Relaxed structures from a DFT study of the aqueous equilibrium [Cr(OH)(H2O)4]⁺ ⇌ [Cr(OH)2(H2O)2] + H2O + H⁺

They can include metastable forms and fragments. Learned potentials proposed many of the starting structures.

A dissolved species (1 Cr, 9 H and 5 O atoms, charge +1, quintet), relaxed in B3LYP-D4 in a continuum of water:
15
pbc="F F F"
Cr 0.159 0.545 -0.161
O -1.816 0.717 -0.824
O 0.056 -1.87 0.087
O 2.108 0.69 0.596
O 0.894 0.736 -1.944
O -0.521 0.557 1.844
H 2.835 0.425 0.008
H -2.514 0.275 -0.314
H -0.606 -2.288 -0.487
H 0.255 0.669 -2.669
H -0.951 -0.253 2.166
H -1.999 0.525 -1.758
H 0.889 -2.316 -0.138
H -1.092 1.289 2.132
H 2.303 0.298 1.463

A dissolved species (1 Cr, 7 H and 4 O atoms, charge +1, quintet), relaxed in B3LYP-D4 in a continuum of water:
12
pbc="F F F"
Cr -0.159 0.049 0.25
O -0.759 1.049 1.775
O 0.763 -1.296 1.522
O 0.49 -1.119 -1.356
O -1.145 1.25 -1.108
H -1.308 1.824 1.586
H 0.943 -1.011 2.433
H 1.545 -1.79 1.226
H 0.595 -0.708 -2.231
H 1.25 -1.714 -1.243
H -1.399 2.147 -0.835
H -0.815 1.32 -2.019

A dissolved species (1 Cr, 11 H and 6 O atoms, charge +1, quintet), relaxed in B3LYP-D4 in a continuum of water:
18
pbc="F F F"
Cr 0.202 -0.204 -0.015
O 1.799 -1.29 -0.3
O 0.194 1.143 -2.12
O -0.281 -1.275 2.178
O 1.331 1.316 0.973
O -1.57 0.919 0.36
O -1.035 -1.639 -1.005
H 1.024 1.626 -2.252
H -0.018 -0.741 2.944
H -0.714 -2.556 -1.004
H 2.222 -1.159 -1.161
H 2.29 1.294 0.821
H -1.721 1.234 1.266
H -1.971 -1.686 -0.752
H -1.717 1.689 -0.214
H -1.211 -1.496 2.344
H 0.112 0.584 -2.909
H 1.063 2.241 0.846

A dissolved species (1 Cr, 9 H and 5 O atoms, charge +1, quintet), relaxed in B3LYP-D4 in a continuum of water:
15
pbc="F F F"
Cr 0.206 0.516 0.201
O 2.073 0.801 -0.714
O 1.109 0.49 1.916
O 0.136 -1.853 -0.296
O -0.669 0.737 -1.713
O -1.697 0.605 1.067
H 2.858 0.517 -0.217
H -1.306 1.46 -1.838
H 0.535 0.385 2.688
H 0.631 -2.381 0.35
H -2.444 0.215 0.584
H -1.088 -0.051 -2.097
H 2.2 0.489 -1.625
H -0.754 -2.24 -0.295
H -1.788 0.311 1.988

A dissolved species (1 Cr, 11 H and 6 O atoms, charge +1, quintet), relaxed in B3LYP-D4 in a continuum of water:
18
pbc="F F F"
Cr 0.301 -0.022 -0.027
O 0.867 -2.41 -0.456
O -1.669 -0.767 0.281
O -0.78 2.168 0.492
O 2.143 0.58 -0.278
O -0.147 0.225 -2.102
O 0.65 -0.382 2.051
H 0.507 -2.765 -1.284
H -1.039 0.519 -2.347
H -1.95 -1.521 -0.263
H -0.521 2.501 1.366
H 1.38 0.119 2.451
H 2.252 1.542 -0.278
H -0.511 2.87 -0.122
H 0.547 -3.019 0.228
H -2.395 -0.124 0.232
H 0.465 0.785 -2.607
H -0.1 -0.296 2.662

A dissolved species (1 Cr, 11 H and 6 O atoms, charge +1, quintet), relaxed in B3LYP-D4 in a continuum of water:
18
pbc="F F F"
Cr 0.333 0.144 -0.078
O 1.971 1.125 -0.492
O 1.294 -0.884 1.981
O -0.992 0.86 -2.068
O -1.391 -1.005 0.415
O -0.47 1.784 1.025
O 1.033 -1.554 -1.175
H -1.31 0.129 -2.622
H -1.111 1.587 1.727
H 1.852 1.855 -1.116
H -2.25 -0.668 0.112
H 1.21 -1.849 2.032
H 1.679 -1.36 -1.874
H 0.908 -0.563 2.812
H 0.174 2.397 1.416
H -1.514 -1.234 1.351
H 0.37 -2.137 -1.58
H -1.788 1.375 -1.866

A dissolved species with 12 outer waters (1 Cr, 35 H and 18 O atoms, charge +1, quintet), relaxed in B3LYP-D4 in a continuum of water:
54
pbc="F F F"
Cr -0.378 0.254 0.259
O 1.508 -0.376 -0.017
O -0.328 1.595 -1.99
O -1.088 -1.116 2.302
O 0.345 1.886 1.417
O -2.272 1.083 0.626
O -1.105 -1.309 -0.927
H 0.471 2.166 -1.953
H -0.839 -0.49 3.02
H -0.81 -1.228 -1.866
H 1.722 -0.649 -0.928
H 1.323 1.969 1.309
H -2.993 0.483 0.917
H -2.078 -1.504 -0.948
H -2.616 1.718 -0.044
H -0.602 -1.96 2.476
H -0.161 0.875 -2.636
H -0.021 2.752 1.077
O -0.427 4.17 0.231
H -1.226 3.924 -0.282
H 0.313 4.065 -0.408
O 0.291 -3.452 2.6
H 1.115 -3.158 2.132
H 0.568 -3.645 3.508
O 2.883 1.743 0.481
H 2.475 0.834 0.26
H 3.757 1.59 0.867
O -3.74 -1.919 -0.855
H -4.281 -1.314 -1.385
H -3.881 -1.637 0.08
O -3.69 -1.002 1.706
H -4.297 -1.015 2.46
H -2.776 -1.164 2.064
O -2.5 2.963 -1.285
H -3.149 3.239 -1.949
H -1.781 2.476 -1.766
O -0.43 1.014 3.93
H -0.089 1.444 3.112
H 0.338 0.942 4.517
O 2.841 -3.8 -1.205
H 2.682 -3.417 -0.304
H 2.149 -4.468 -1.324
O -0.028 -0.786 -3.375
H -0.305 -1.116 -4.242
H 0.898 -1.109 -3.226
O 2.379 -2.506 1.16
H 2.042 -1.631 0.751
H 3.186 -2.284 1.648
O 1.723 3.346 -1.396
H 2.315 3.821 -1.996
H 2.302 2.845 -0.771
O 2.428 -1.499 -2.591
H 3.238 -1.263 -3.069
H 2.6 -2.382 -2.172

A dissolved species with 12 outer waters (1 Cr, 35 H and 18 O atoms, charge +1, quintet), relaxed in B3LYP-D4 in a continuum of water:
54
pbc="F F F"
Cr -0.402 0.142 0.005
O 1.208 -1.001 -0.402
O -0.663 1.271 -2.16
O -1.003 -1.69 2.961
O 0.808 1.657 0.782
O -1.977 1.201 0.84
O -1.661 -1.421 -0.594
H 0.24 1.458 -2.506
H -0.333 -0.967 3.062
H -1.318 -2.27 -0.232
H 1.242 -1.272 -1.339
H 1.719 1.644 0.405
H -2.634 0.714 1.395
H -2.638 -1.389 -0.381
H -2.422 1.864 0.268
H -0.673 -2.25 2.228
H -1.003 0.538 -2.725
H 0.45 2.586 0.686
O -1.374 -1.115 -3.385
H -1.558 -1.387 -2.461
H -0.413 -1.298 -3.49
O 1.949 1.399 -3.037
H 2.504 1.368 -2.22
H 2.375 2.026 -3.639
O 3.247 -2.169 0.939
H 4.049 -2.033 0.413
H 2.515 -1.741 0.416
O -4.244 -1.415 0.057
H -4.1 -1.08 0.975
H -4.75 -0.72 -0.392
O -0.047 -3.155 0.713
H 0.583 -2.5 0.313
H 0.339 -4.033 0.584
O 1.388 -1.3 -3.314
H 2.01 -1.809 -3.855
H 1.682 -0.361 -3.373
O -2.309 3.097 -1.068
H -2.961 3.536 -1.634
H -1.771 2.504 -1.651
O -3.341 -0.479 2.438
H -2.504 -0.968 2.683
H -3.787 -0.253 3.268
O 3.017 0.952 -0.581
H 2.464 0.118 -0.505
H 3.907 0.728 -0.274
O 0.812 0.347 3.309
H 0.824 0.907 2.506
H 1.711 -0.064 3.337
O -0.214 4.093 0.414
H -1.028 3.882 -0.102
H -0.531 4.501 1.234
O 3.288 -0.863 3.331
H 3.999 -0.205 3.306
H 3.332 -1.324 2.453

A dissolved species with 12 outer waters (1 Cr, 35 H and 18 O atoms, charge +1, quintet), relaxed in B3LYP-D4 in a continuum of water:
54
pbc="F F F"
Cr 0.168 0.037 0.018
O 1.859 -0.805 -0.665
O 0.092 1.964 -1.889
O 0.178 -1.57 1.995
O 1.319 1.366 1.154
O -1.598 0.924 0.707
O -1.015 -1.285 -1.118
H 1.018 2.131 -2.174
H 0.745 -2.285 1.63
H -0.64 -2.201 -1.243
H 1.891 -0.874 -1.636
H 2.212 1.498 0.753
H -1.79 0.88 1.677
H -1.944 -1.422 -0.779
H -1.705 1.865 0.432
H -0.725 -1.934 2.115
H -0.293 1.399 -2.592
H 0.956 2.258 1.394
O 0.451 0.042 4.167
H 0.498 -0.614 3.427
H 0.511 -0.484 4.978
O 1.852 -3.117 0.452
H 1.972 -2.215 -0.018
H 2.736 -3.48 0.609
O -0.764 -0.083 -3.553
H -1.467 -0.231 -4.203
H -1.007 -0.598 -2.745
O -2.072 0.585 3.348
H -1.188 0.489 3.789
H -2.593 1.198 3.888
O 2.726 2.024 -2.775
H 3.012 2.613 -3.489
H 2.568 1.144 -3.196
O 0.279 3.788 1.761
H -0.416 3.813 1.062
H -0.206 3.753 2.6
O 0.017 -3.746 -1.434
H 0.718 -3.707 -0.735
H -0.601 -4.432 -1.14
O 3.644 1.102 -0.244
H 3.073 0.29 -0.411
H 3.528 1.605 -1.075
O 1.955 -0.479 -3.59
H 0.984 -0.405 -3.746
H 2.304 -1.008 -4.322
O -3.448 -1.791 -0.125
H -4.061 -1.044 -0.199
H -3.225 -1.848 0.837
O -2.549 -1.956 2.448
H -2.945 -2.568 3.087
H -2.537 -1.072 2.885
O -1.456 3.45 -0.322
H -0.9 3.038 -1.036
H -2.122 4 -0.758

A dissolved species with 12 outer waters (1 Cr, 35 H and 18 O atoms, charge +1, quintet), relaxed in B3LYP-D4 in a continuum of water:
54
pbc="F F F"
Cr -0.258 0.088 0.147
O 1.658 -0.48 0.226
O 0.098 1.444 -2.033
O -0.986 -1.309 2.185
O 0.208 1.825 1.265
O -2.278 0.715 0.071
O -0.781 -1.679 -0.906
H 1.032 1.762 -2.037
H -1.1 -0.617 2.87
H -0.174 -2.463 -0.722
H 1.794 -1.293 0.734
H 1.178 2.014 1.224
H -2.659 1.059 0.929
H -1.679 -1.968 -0.628
H -2.422 1.435 -0.59
H -1.875 -1.593 1.904
H 0.073 0.707 -2.683
H -0.274 2.665 1.019
O 2.865 1.737 0.788
H 3.59 1.703 1.429
H 2.548 0.785 0.645
O -2.139 2.809 -1.655
H -2.648 3.085 -2.432
H -1.292 2.404 -1.982
O -0.944 1.046 3.639
H -0.575 1.357 4.479
H -0.382 1.423 2.921
O 3.065 -3.531 -1.883
H 3.892 -3.682 -1.402
H 3.024 -2.55 -2.029
O -1.194 4.003 0.617
H -0.647 4.779 0.421
H -1.589 3.737 -0.247
O 2.821 1.995 -2.006
H 2.933 1.038 -2.198
H 2.965 2.047 -1.036
O -3.198 -1.894 0.389
H -4.069 -2.261 0.178
H -3.244 -0.938 0.183
O 0.754 -3.756 -0.376
H 1.613 -3.705 -0.86
H 0.966 -3.605 0.575
O 2.649 -0.845 -2.191
H 1.859 -0.902 -2.766
H 2.265 -0.73 -1.265
O 0.068 -0.941 -3.41
H -0.394 -1.246 -4.205
H -0.396 -1.343 -2.64
O -3.295 1.614 2.374
H -2.538 1.447 2.986
H -4.008 1.036 2.685
O 1.006 -3.187 2.316
H 0.301 -2.495 2.349
H 1.81 -2.748 2.632

A dissolved species with 12 outer waters (1 Cr, 33 H and 17 O atoms, charge +1, quintet), relaxed in B3LYP-D4 in a continuum of water:
51
pbc="F F F"
Cr 0.187 1.063 -0.232
O -1.7 1.449 -0.995
O -0.274 -1.367 0.054
O 2.103 1.032 0.561
O 0.909 0.808 -2.073
O -0.553 1.395 1.701
H 2.748 0.36 0.225
H -2.481 1.265 -0.415
H -0.395 -1.616 -0.891
H 0.608 1.47 -2.712
H -1.197 0.693 1.96
H -1.932 1.062 -1.88
H 0.537 -1.845 0.354
H -0.988 2.282 1.867
H 2.126 0.974 1.553
O 3.759 -0.91 -0.37
H 3.621 -0.802 -1.35
H 4.714 -0.854 -0.213
O 3.009 -0.486 -2.901
H 2.219 0.086 -2.617
H 3.576 0.081 -3.446
O -4.308 3.153 1.97
H -4.223 2.307 1.466
H -4.822 3.739 1.394
O -2.134 -0.817 1.906
H -2.226 -1.457 2.627
H -1.509 -1.209 1.242
O 2.036 -2.556 0.916
H 2.744 -2.052 0.441
H 2.18 -3.49 0.703
O 1.752 0.912 3.238
H 1.734 -0.061 3.411
H 0.84 1.126 2.952
O 1.775 -2.681 -4.016
H 2.135 -3.477 -3.595
H 2.317 -1.935 -3.658
O -0.373 -1.451 -2.702
H 0.255 -2.018 -3.201
H 0.142 -0.607 -2.531
O -3.823 0.826 0.6
H -3.36 0.133 1.134
H -4.547 0.374 0.141
O -2.353 0.288 -3.362
H -3.246 -0.086 -3.327
H -1.741 -0.483 -3.276
O 1.674 -1.826 3.54
H 1.862 -2.144 2.624
H 2.388 -2.186 4.086
O -1.662 3.769 2.077
H -2.644 3.626 2.074
H -1.458 4.143 2.948

A dissolved species with 12 outer waters (1 Cr, 33 H and 17 O atoms, charge +1, quintet), relaxed in B3LYP-D4 in a continuum of water:
51
pbc="F F F"
Cr 0.037 0.733 0.192
O -2.017 0.762 -0.206
O 0.192 -1.682 -0.214
O 1.989 1.119 0.78
O 0.432 1.293 -1.685
O -0.338 0.345 2.204
H 2.573 1.651 0.181
H -2.531 -0.005 0.151
H -0.479 -1.929 -0.887
H -0.299 1.105 -2.296
H -0.78 -0.517 2.389
H -2.185 0.743 -1.179
H 1.073 -1.876 -0.611
H -0.833 1.086 2.642
H 2.513 0.319 1.05
O 3.467 2.619 -0.952
H 3.385 1.932 -1.648
H 2.7 3.212 -1.112
O 2.74 -1.905 -1.217
H 3.099 -2.643 -1.73
H 2.8 -1.097 -1.796
O 2.715 0.436 -2.551
H 1.782 0.749 -2.283
H 2.731 0.43 -3.52
O -3.252 -1.542 0.542
H -4.15 -1.641 0.893
H -2.631 -1.9 1.228
O -2.114 0.343 -2.901
H -2.147 -0.625 -2.71
H -2.896 0.536 -3.439
O -1.138 3.956 0.628
H -1.857 3.544 0.124
H -0.367 3.937 0.011
O -1.182 -2.225 2.1
H -1.007 -3.005 2.678
H -0.553 -2.265 1.343
O 0.929 3.813 -1.23
H 0.738 4.381 -1.991
H 0.689 2.871 -1.514
O -1.358 2.665 3.065
H -2.301 2.734 3.277
H -1.251 3.148 2.208
O 3.389 -1.122 1.325
H 3.231 -1.526 0.438
H 2.921 -1.696 1.951
O -2.028 -2.18 -1.835
H -2.236 -3.04 -2.229
H -2.617 -2.088 -1.049
O -0.8 -4.363 3.794
H 0.064 -4.36 4.236
H -0.844 -5.227 3.354

A dissolved species with 12 outer waters (1 Cr, 33 H and 17 O atoms, charge +1, quintet), relaxed in B3LYP-D4 in a continuum of water:
51
pbc="F F F"
Cr 0.502 1.177 -0.91
O -1.403 1.859 -1.43
O -0.269 -1.115 -0.665
O 2.435 0.837 -0.256
O 0.998 0.94 -2.836
O 0.102 1.694 1.047
H 3.207 0.465 -0.745
H -2.168 1.404 -0.974
H -1.026 -1.242 -1.286
H 1.458 1.711 -3.198
H 0.729 1.359 1.728
H -1.565 1.696 -2.385
H 0.43 -1.748 -0.975
H -0.79 1.851 1.475
H 2.556 0.67 0.709
O -0.984 -2.016 1.757
H -1.235 -2.946 1.65
H -0.722 -1.706 0.843
O -2.387 -1.256 -2.419
H -2.643 -2.074 -2.87
H -2.069 -0.633 -3.12
O 2.169 0.577 2.429
H 1.903 -0.308 2.799
H 2.698 1.016 3.112
O -1.328 0.7 -3.96
H -1.363 0.933 -4.898
H -0.36 0.77 -3.664
O -3.499 0.468 -0.531
H -3.278 -0.27 -1.139
H -3.432 0.094 0.377
O 1.63 -2.828 -1.562
H 2.318 -2.977 -0.896
H 2.051 -2.234 -2.243
O 1.26 -1.796 3.317
H 0.452 -1.926 2.76
H 1.839 -2.542 3.099
O -2.223 2.137 2.219
H -2.022 2.41 3.143
H -2.631 1.244 2.285
O 2.638 -1.077 -3.349
H 3.446 -0.8 -2.872
H 2 -0.319 -3.181
O -1.538 2.983 4.779
H -1.158 2.271 5.319
H -2.287 3.309 5.302
O 4.628 -0.135 -1.574
H 5.271 0.55 -1.816
H 5.137 -0.793 -1.073
O -3.178 -0.438 2.067
H -3.883 -0.873 2.57
H -2.417 -1.073 2.039

A dissolved species with 12 outer waters (1 Cr, 33 H and 17 O atoms, charge +1, quintet), relaxed in B3LYP-D4 in a continuum of water:
51
pbc="F F F"
Cr -0.482 0.483 -0.345
O -2.318 -0.183 -1.166
O -0.44 -1.882 0.827
O 1.263 1.31 0.458
O 0.507 -0.123 -1.982
O -1.441 1.122 1.412
H 2.024 1.159 -0.149
H -3.089 0.1 -0.617
H -1.158 -2.334 0.349
H 0.169 0.278 -2.796
H -1.138 0.586 2.193
H -2.358 -1.173 -1.265
H 0.369 -2.408 0.621
H -2.42 1.041 1.358
H 1.568 0.952 1.335
O -2.073 -2.836 -1.336
H -2.679 -3.448 -1.78
H -1.186 -2.926 -1.785
O 0.431 -2.757 -2.314
H 0.469 -1.757 -2.227
H 0.967 -3.069 -1.556
O -4.034 1.019 0.553
H -4.051 1.961 0.237
H -4.905 0.827 0.93
O -0.369 -0.583 3.224
H 0.577 -0.32 3.167
H -0.459 -1.218 2.474
O 1.823 -3.267 0.119
H 2.028 -4.097 0.574
H 2.556 -2.64 0.346
O 2.266 0.134 2.656
H 2.866 0.703 3.192
H 2.842 -0.433 2.093
O 3.832 1.805 4.191
H 4.462 2.327 3.669
H 4.383 1.341 4.842
O -3.614 3.536 -0.327
H -2.735 3.344 -0.736
H -4.164 3.869 -1.051
O 2.987 0.293 -1.401
H 3.512 0.713 -2.097
H 2.061 0.109 -1.78
O 3.625 -1.31 0.698
H 3.522 -0.731 -0.1
H 4.567 -1.531 0.75
O -2.107 1.278 -3.517
H -2.96 1.536 -3.899
H -2.324 0.649 -2.792
O -1.203 2.756 -1.399
H -0.502 3.402 -1.573
H -1.466 2.396 -2.281

A dissolved species (1 Cr, 6 H and 4 O atoms, quintet), relaxed in B3LYP-D4 in a continuum of water:
11
pbc="F F F"
Cr -0.259 -0.184 -0.121
O -0.196 -1.879 -1.075
O 1.737 0.142 -0.742
O -2.099 -0.269 0.504
O -0.123 1.714 0.802
H -1.015 -2.393 -1.038
H 2.347 0.637 -0.171
H 0.729 2.029 1.147
H -2.569 -1.079 0.259
H -0.782 1.916 1.487
H 2.23 -0.635 -1.052

A dissolved species (1 Cr, 6 H and 4 O atoms, quintet), relaxed in B3LYP-D4 in a continuum of water:
11
pbc="F F F"
Cr -0.074 0.011 0.062
O 1.147 0.927 1.481
O -1.388 -0.89 -1.282
O -0.507 1.731 -0.791
O 0.364 -1.711 0.91
H 1.556 1.78 1.259
H -0.071 2.51 -0.419
H -0.043 -2.494 0.513
H -1.254 -1.825 -1.51
H -1.571 -0.427 -2.116
H 1.842 0.388 1.893

A dissolved species (1 Cr, 6 H and 4 O atoms, quintet), relaxed in B3LYP-D4 in a continuum of water:
11
pbc="F F F"
Cr -0.075 -0.083 0.058
O 0.25 -1.433 -1.337
O 1.089 1.336 -0.921
O -1.233 -1.512 1.047
O -0.489 1.157 1.53
H 0.914 2.277 -0.752
H -1.325 -1.431 2.011
H -0.088 2.035 1.468
H 0.787 -1.147 -2.09
H -1.047 -2.448 0.866
H 1.218 1.248 -1.88

A dissolved species (1 Cr, 8 H and 5 O atoms, quintet), relaxed in B3LYP-D4 in a continuum of water:
14
pbc="F F F"
Cr -0.085 0.139 -0.439
O -1.903 -0.657 -0.319
O 0.525 -1.131 1.609
O 1.736 0.895 -0.663
O 0.546 -1.451 -1.692
O -0.725 1.859 0.608
H -2.551 -0.29 -0.938
H -0.229 -1.245 2.209
H 1.189 -0.662 2.139
H 1.882 1.757 -0.25
H 1.496 -1.655 -1.694
H 0.09 -2.3 -1.574
H -0.292 2.703 0.398
H -1.679 2.038 0.606

A dissolved species with 12 outer waters (1 Cr, 32 H and 17 O atoms, quintet), relaxed in B3LYP-D4 in a continuum of water:
50
pbc="F F F"
Cr 0.444 0.149 -1.586
O -1.313 -0.854 -1.603
O 1.006 -0.713 0.64
O 2.249 1.07 -1.6
O 1.337 -1.514 -2.52
O -0.501 1.93 -1.148
H -1.897 -0.528 -2.313
H 0.306 -0.563 1.322
H 1.788 -0.184 0.912
H 2.294 1.929 -2.041
H 2.313 -1.578 -2.389
H 0.91 -2.373 -2.309
H -0.07 2.702 -0.69
H -1.477 1.997 -1.022
O -2.855 -0.431 0.411
H -2.238 -0.662 -0.379
H -3.553 -1.103 0.414
O -3.218 1.892 -0.899
H -3.267 1.105 -0.297
H -3.749 2.593 -0.493
O 1.743 2.95 2.317
H 2.28 2.256 1.867
H 1.048 2.465 2.822
O 3.947 -0.856 -2.187
H 4.374 -1.11 -1.355
H 3.409 -0.034 -1.968
O 0.81 -3.455 0.702
H 1.02 -2.491 0.683
H 0.286 -3.582 -0.121
O -1.055 -0.558 2.429
H -1.017 -1.505 2.706
H -1.784 -0.508 1.76
O 0.681 3.996 0.068
H 0.052 4.696 0.3
H 1.036 3.662 0.937
O 3.09 1.063 0.853
H 2.84 1.145 -0.13
H 4.033 0.847 0.885
O -0.552 -3.334 -1.708
H -0.985 -2.416 -1.703
H -1.096 -3.905 -2.268
O -0.858 -3.277 2.862
H -0.245 -3.43 2.096
H -0.363 -3.567 3.643
O -3.098 0.646 -3.392
H -3.277 1.161 -2.574
H -3.953 0.263 -3.637
O -0.279 1.7 3.737
H -0.575 0.851 3.323
H -0.022 1.464 4.641

A dissolved species with 12 outer waters (1 Cr, 32 H and 17 O atoms, quintet), relaxed in B3LYP-D4 in a continuum of water:
50
pbc="F F F"
Cr -0.638 0.692 -1.203
O -2.506 -0.079 -1.33
O -0.266 -0.524 0.917
O 1.215 1.484 -1.176
O 0.137 -0.879 -2.358
O -1.31 2.389 -0.221
H -2.86 -0.072 -2.231
H -1.064 -0.529 1.495
H 0.441 0.011 1.338
H 1.253 2.45 -1.211
H 1.128 -0.866 -2.362
H -0.13 -1.807 -2.138
H -0.663 3.125 -0.071
H -2.214 2.785 -0.294
O 1.054 -2.912 0.642
H 0.661 -3.267 -0.181
H 0.53 -2.088 0.798
O -4.258 0.763 0.401
H -3.619 0.432 -0.319
H -5.107 0.334 0.22
O -2.745 -0.948 2.069
H -3.317 -0.255 1.671
H -2.779 -1.656 1.389
O 3.379 -1.468 0.357
H 4.188 -1.966 0.61
H 2.618 -2.09 0.457
O 2.271 3.413 2.131
H 1.88 3.458 3.017
H 2.292 2.448 1.905
O -0.559 -3.398 -1.615
H -1.422 -3.201 -1.162
H -0.746 -4.076 -2.282
O 0.574 4.29 0.155
H 0.254 5.177 0.381
H 1.168 4.026 0.904
O 2.086 0.874 1.229
H 1.789 1.133 0.298
H 2.688 0.112 1.084
O 2.814 -0.366 -2.152
H 3.115 -0.804 -1.324
H 2.353 0.459 -1.823
O -2.725 -2.477 -0.317
H -3.591 -2.84 -0.558
H -2.677 -1.561 -0.756
O -3.86 3.326 -0.333
H -4.174 2.444 -0.006
H -4.041 3.948 0.388
O 5.741 -2.776 1.059
H 5.732 -3.095 1.976
H 5.91 -3.572 0.53

A dissolved species with 12 outer waters (1 Cr, 32 H and 17 O atoms, quintet), relaxed in B3LYP-D4 in a continuum of water:
50
pbc="F F F"
Cr -0.401 1.09 -0.267
O -2.321 0.518 -0.055
O 0.449 -0.222 1.689
O 1.477 1.785 -0.573
O -0.09 -0.512 -1.584
O -0.841 2.796 0.866
H -2.844 0.576 -0.878
H -0.226 -0.25 2.407
H 1.185 0.352 1.994
H 1.481 2.727 -0.8
H 0.852 -0.81 -1.709
H -0.551 -1.345 -1.279
H -0.144 3.198 1.448
H -1.631 2.633 1.437
O -3.723 0.765 -2.58
H -2.915 0.594 -3.123
H -4.306 0.012 -2.76
O -1.324 0.382 -3.88
H -1.308 -0.311 -4.557
H -0.822 0.009 -3.116
O -2.732 -1.684 1.191
H -3.675 -1.907 1.164
H -2.628 -0.812 0.656
O 1.096 3.861 2.443
H 0.822 3.884 3.373
H 1.719 3.096 2.372
O -1.011 -2.847 -0.608
H -1.676 -2.56 0.063
H -0.177 -2.95 -0.098
O 2.484 1.622 1.833
H 2.191 1.705 0.865
H 3.438 1.46 1.824
O -1.73 -0.396 3.364
H -1.708 -0.898 4.192
H -2.174 -0.982 2.699
O -3.087 1.838 2.089
H -2.948 1.316 1.24
H -2.731 1.235 2.769
O 2.367 -1.6 -1.676
H 2.975 -0.824 -1.565
H 2.222 -1.98 -0.779
O 2.981 -3.428 -3.632
H 2.802 -2.776 -2.912
H 3.874 -3.756 -3.449
O 3.698 0.739 -1.5
H 4.351 0.84 -0.792
H 2.857 1.177 -1.152
O 1.432 -2.552 0.737
H 1.105 -1.727 1.185
H 1.862 -3.081 1.424

A dissolved species with 12 outer waters (1 Cr, 32 H and 17 O atoms, quintet), relaxed in B3LYP-D4 in a continuum of water:
50
pbc="F F F"
Cr -0.232 0.352 -0.686
O -2.206 0.077 -0.36
O 0.353 -0.668 1.487
O 1.65 0.803 -1.26
O -0.109 -1.455 -1.707
O -0.396 2.262 0.195
H -2.734 0.406 -1.112
H -0.377 -0.629 2.149
H 1.124 -0.204 1.885
H 1.883 1.723 -1.071
H 0.804 -1.8 -1.889
H -0.601 -2.213 -1.29
H 0.438 2.601 0.624
H -1.106 2.237 0.888
O 1.918 3.028 1.28
H 1.858 3.662 2.01
H 2.27 2.196 1.681
O -3.024 -1.939 0.986
H -3.984 -2.045 0.919
H -2.777 -1.138 0.393
O -1.275 -3.536 -0.425
H -1.97 -3.075 0.101
H -0.506 -3.6 0.189
O 0.975 -3.305 1.164
H 0.969 -3.718 2.04
H 0.79 -2.345 1.328
O 3.46 -0.653 -0.121
H 4.325 -0.368 -0.453
H 2.777 -0.051 -0.585
O 2.435 -2.297 -2.237
H 2.535 -1.571 -2.896
H 2.879 -1.935 -1.442
O -2.585 1.705 1.676
H -2.569 1.068 0.894
H -2.371 1.123 2.428
O 2.338 0.06 -3.695
H 3.173 0.494 -3.921
H 2.08 0.43 -2.793
O -1.872 -0.699 3.117
H -1.843 -1.217 3.935
H -2.388 -1.241 2.467
O 2.72 0.566 2.175
H 3.249 0.376 2.963
H 3.152 0.086 1.419
O -1.583 3.471 -2.02
H -1.13 3.148 -1.208
H -1.975 4.321 -1.77
O -3.417 1.471 -2.608
H -4.309 1.804 -2.433
H -2.819 2.232 -2.41

A dissolved species with 12 outer waters (1 Cr, 30 H and 16 O atoms, quintet), relaxed in B3LYP-D4 in a continuum of water:
47
pbc="F F F"
Cr -0.488 -0.916 -0.641
O -0.716 -2.465 -1.839
O 1.122 -0.271 -1.801
O -2.124 -1.289 0.419
O -0.047 0.641 0.666
H -1.506 -2.985 -1.613
H 1.55 0.55 -1.45
H 0.731 1.186 0.385
H -2.555 -2.119 0.147
H -0.778 1.276 0.901
H 1.853 -0.917 -1.985
O -2.285 1.407 3.837
H -3.174 1.48 4.214
H -2.185 0.449 3.587
O 1.293 -4.081 -2.001
H 0.471 -3.472 -1.954
H 1.189 -4.598 -2.813
O -2.059 2.305 1.27
H -2.189 2.092 2.228
H -2.782 1.817 0.797
O 3.067 -2.111 -2.14
H 3.558 -2.121 -2.975
H 2.483 -2.925 -2.144
O -1.88 -1.147 3.025
H -1.989 -1.229 2.021
H -2.486 -1.799 3.404
O 1.364 4.496 -0.829
H 0.455 4.567 -0.439
H 1.26 4.744 -1.76
O -3.801 0.687 -0.038
H -4.62 0.507 0.447
H -3.205 -0.111 0.133
O -3.155 -3.759 -0.737
H -4.024 -3.774 -1.166
H -3.098 -4.605 -0.265
O -1.137 4.664 0.266
H -1.212 5.337 0.959
H -1.494 3.833 0.67
O 4.555 1.294 0.438
H 5.262 1.595 -0.153
H 4.527 0.309 0.328
O 4.307 -1.416 0.206
H 3.915 -1.711 -0.652
H 5.128 -1.921 0.298
O 2.048 1.883 -0.473
H 1.877 2.844 -0.636
H 2.974 1.779 -0.14

A dissolved species with 12 outer waters (1 Cr, 30 H and 16 O atoms, quintet), relaxed in B3LYP-D4 in a continuum of water:
47
pbc="F F F"
Cr 0.218 0.661 -0.787
O 0.445 -0.932 -1.982
O 2.278 0.979 -0.738
O -1.767 0.72 -0.975
O 0.116 2.37 0.461
H -0.374 -1.139 -2.456
H 2.589 1.401 0.095
H 0.856 2.407 1.108
H -2.193 -0.156 -0.949
H -0.735 2.402 0.957
H 2.959 0.29 -0.985
O -2.618 -0.608 2.182
H -2.969 -0.778 3.069
H -2.722 0.362 2.012
O -2.474 1.913 1.239
H -2.283 1.436 0.366
H -3.164 2.57 1.002
O 4.101 -0.855 -1.383
H 3.955 -1.474 -0.631
H 3.622 -1.256 -2.15
O -3.096 2.617 -2.206
H -3.684 2.226 -2.868
H -2.597 1.841 -1.794
O 0.902 -2.816 -0.219
H 0.506 -3.663 -0.472
H 0.711 -2.165 -0.971
O 2.501 -1.67 -3.449
H 1.683 -1.396 -2.926
H 2.417 -2.627 -3.571
O 2.388 -0.489 2.726
H 2.888 -1.114 2.157
H 1.467 -0.581 2.378
O -2.959 -1.877 -0.278
H -3.897 -1.997 -0.488
H -2.95 -1.508 0.633
O 0.036 -0.767 1.378
H -0.88 -0.783 1.733
H 0.186 -1.638 0.948
O 3.374 -2.362 0.83
H 3.835 -3.176 1.081
H 2.497 -2.649 0.469
O 2.509 2.034 1.776
H 2.568 1.147 2.223
H 3.153 2.614 2.21
O -4.264 3.703 0.021
H -5.198 3.449 0.062
H -3.933 3.332 -0.838
